Relaxed surfaces of W18O55 (P-1)

Miller indices refer to the conventional cell with roughly a = 11.9 Å, b = 7.5 Å, c = 11.7 Å, alpha = 90.0°, beta = 90.0°, gamma = 108.4°. A slab's termination, or an adsorbate's site, needn't be the most stable one. Unless it was free, the lattice is the bulk crystal's, which may come from another functional.

A (001) slab with O2H added as an adsorbate (HO57W18, net moment 1 μB), relaxed in r2SCAN with the first 21 atoms held:
76
Lattice="7.5217 0 0 3.6215 11.4598 0 0 0 26.5805" pbc="T T F"
O 3.672 5.661 6.033
O 7.383 9.599 6.011
O 7.462 1.895 6.124
W 3.713 5.853 7.706
W 7.431 9.697 7.691
W 7.507 2.051 7.802
O 3.629 7.696 7.827
O 3.717 0.082 7.927
O 9.308 9.565 7.911
O 1.86 1.918 8.037
O 7.432 3.903 7.968
O 5.589 5.745 7.97
O 9.272 5.75 8.005
O 7.392 7.652 8.026
O 5.472 9.564 7.961
O 5.551 1.923 8.064
O 3.669 3.803 8.069
O 11.103 11.452 8.164
W 3.661 9.64 8.348
W 3.74 2.023 8.419
W 7.466 5.865 8.39
O 3.626 9.379 10.049
O 7.452 9.677 10.001
O 3.723 1.965 10.147
O 7.45 2.069 10.075
O 3.686 5.789 10.055
O 7.442 5.857 10.115
W 7.367 9.688 11.733
O 4.248 11.206 11.683
W 7.561 2.262 11.8
W 3.627 5.727 11.791
O 3.682 0.104 12.042
O 7.359 4.052 12.02
O 5.619 9.347 11.972
O 9.331 9.742 12.034
O 5.567 2.124 12.145
O 1.843 2.151 12.051
O 3.753 3.922 12.082
O 9.326 5.742 12.068
O 5.571 5.974 12.096
O 3.587 7.666 12.097
O 7.638 7.773 12.075
W 3.593 9.468 12.308
W 3.79 1.977 12.372
W 7.397 5.98 12.371
O 7.209 0.463 12.481
O 3.712 5.855 14.048
O 3.718 9.626 14.035
O 7.426 9.741 13.954
O 3.691 1.975 14.103
O 7.533 2.367 14.056
O 7.44 5.906 14.109
W 7.489 2.066 15.749
W 7.407 9.683 15.679
W 3.693 5.817 15.786
O 7.564 0.256 15.914
O 5.68 2.142 16.148
O 3.746 4.013 16.072
O 5.577 5.949 16.149
O 9.371 5.956 16.105
O 3.717 7.824 16.117
O 7.476 7.903 16.05
O 5.597 9.791 16.051
O 9.289 9.791 16.058
O 3.813 0.158 16.201
O 1.837 2.128 16.232
O 7.526 4.017 16.295
W 3.641 9.656 16.313
W 7.469 5.854 16.406
W 3.716 1.998 16.451
O 3.681 9.814 17.993
O 3.784 2.103 18.13
O 3.6 5.901 18.114
O 7.411 6.057 18.095
H 5.459 6.077 18.278
O 4.663 6.037 18.87

A (001) slab with O2H added as an adsorbate (HO57W18, net moment 1 μB), relaxed in r2SCAN with the first 21 atoms held:
76
Lattice="7.5217 0 0 3.6215 11.4598 0 0 0 26.5805" pbc="T T F"
O 3.672 5.661 6.033
O 7.383 9.599 6.011
O 7.462 1.895 6.124
W 3.713 5.853 7.706
W 7.431 9.697 7.691
W 7.507 2.051 7.802
O 3.629 7.696 7.827
O 3.717 0.082 7.927
O 9.308 9.565 7.911
O 1.86 1.918 8.037
O 7.432 3.903 7.968
O 5.589 5.745 7.97
O 9.272 5.75 8.005
O 7.392 7.652 8.026
O 5.472 9.564 7.961
O 5.551 1.923 8.064
O 3.669 3.803 8.069
O 11.103 11.452 8.164
W 3.661 9.64 8.348
W 3.74 2.023 8.419
W 7.466 5.865 8.39
O 3.7 5.792 10.049
O 3.626 9.381 10.049
O 7.449 9.683 10.002
O 3.724 1.964 10.148
O 7.45 2.066 10.075
O 7.436 5.858 10.114
W 7.366 9.689 11.734
O 4.259 11.202 11.686
W 7.56 2.265 11.8
W 3.628 5.729 11.785
O 3.674 0.105 12.049
O 7.348 4.053 12.015
O 9.326 5.734 12.041
O 5.619 9.34 11.977
O 9.331 9.754 12.037
O 5.567 2.114 12.147
O 1.843 2.161 12.05
O 3.764 3.924 12.078
O 5.571 5.986 12.111
O 3.578 7.67 12.093
O 7.648 7.777 12.07
W 3.59 9.471 12.312
W 3.79 1.979 12.373
W 7.4 5.984 12.368
O 7.226 0.464 12.488
O 3.668 5.856 14.036
O 3.717 9.624 14.041
O 7.426 9.738 13.959
O 3.69 1.983 14.105
O 7.531 2.378 14.057
O 7.472 5.908 14.101
W 7.487 2.081 15.749
W 7.409 9.688 15.684
W 3.66 5.826 15.772
O 7.565 0.268 15.921
O 5.674 2.145 16.145
O 3.747 4.025 16.079
O 5.575 5.958 16.087
O 9.365 5.958 16.116
O 3.708 7.828 16.13
O 7.477 7.912 16.068
O 5.594 9.797 16.056
O 9.289 9.804 16.059
O 3.807 0.167 16.206
O 1.839 2.14 16.229
O 7.515 4.017 16.312
W 3.643 9.664 16.315
W 3.716 2.008 16.447
W 7.417 5.861 16.428
O 3.676 9.826 17.998
O 3.779 2.114 18.132
O 3.702 5.988 18.129
O 7.42 6.052 18.11
O 4.581 5.166 18.672
H 4.563 5.39 19.623

A (001) slab with O2H added as an adsorbate (HO57W18, net moment 1 μB), relaxed in r2SCAN with the first 21 atoms held:
76
Lattice="7.5217 0 0 3.6215 11.4598 0 0 0 26.5805" pbc="T T F"
O 3.672 5.661 6.033
O 7.383 9.599 6.011
O 7.462 1.895 6.124
W 3.713 5.853 7.706
W 7.431 9.697 7.691
W 7.507 2.051 7.802
O 3.629 7.696 7.827
O 3.717 0.082 7.927
O 9.308 9.565 7.911
O 1.86 1.918 8.037
O 7.432 3.903 7.968
O 5.589 5.745 7.97
O 9.272 5.75 8.005
O 7.392 7.652 8.026
O 5.472 9.564 7.961
O 5.551 1.923 8.064
O 3.669 3.803 8.069
O 11.103 11.452 8.164
W 3.661 9.64 8.348
W 3.74 2.023 8.419
W 7.466 5.865 8.39
O 3.626 9.379 10.049
O 7.45 9.679 9.999
O 3.723 1.966 10.147
O 7.449 2.07 10.075
O 3.671 5.791 10.054
O 7.448 5.858 10.115
W 7.365 9.69 11.732
O 4.249 11.208 11.68
W 7.56 2.265 11.8
W 3.625 5.73 11.791
O 3.678 0.106 12.042
O 7.354 4.055 12.019
O 5.617 9.346 11.971
O 9.329 9.747 12.032
O 5.566 2.123 12.144
O 1.842 2.157 12.05
O 3.754 3.925 12.08
O 9.324 5.742 12.086
O 5.57 5.981 12.076
O 3.581 7.669 12.097
O 7.639 7.776 12.074
W 3.59 9.471 12.306
W 3.789 1.979 12.371
W 7.392 5.984 12.37
O 7.212 0.466 12.481
O 3.743 5.858 14.044
O 3.717 9.63 14.033
O 7.424 9.745 13.952
O 3.69 1.978 14.102
O 7.529 2.371 14.056
O 7.412 5.91 14.108
W 7.487 2.07 15.748
W 7.404 9.686 15.677
W 3.686 5.82 15.781
O 7.565 0.261 15.913
O 7.478 7.907 16.048
O 5.595 9.792 16.048
O 5.678 2.144 16.147
O 3.748 4.018 16.071
O 9.368 5.955 16.066
O 3.709 7.828 16.11
O 9.286 9.8 16.055
O 3.808 0.163 16.2
O 1.835 2.137 16.23
O 5.57 5.962 16.191
O 7.521 4.022 16.295
W 3.637 9.659 16.309
W 3.714 2.001 16.449
W 7.464 5.858 16.408
O 3.679 9.813 17.99
O 3.781 2.105 18.128
O 3.571 5.923 18.106
O 7.457 6.064 18.094
H 5.414 6.168 18.219
O 4.641 6.12 18.839
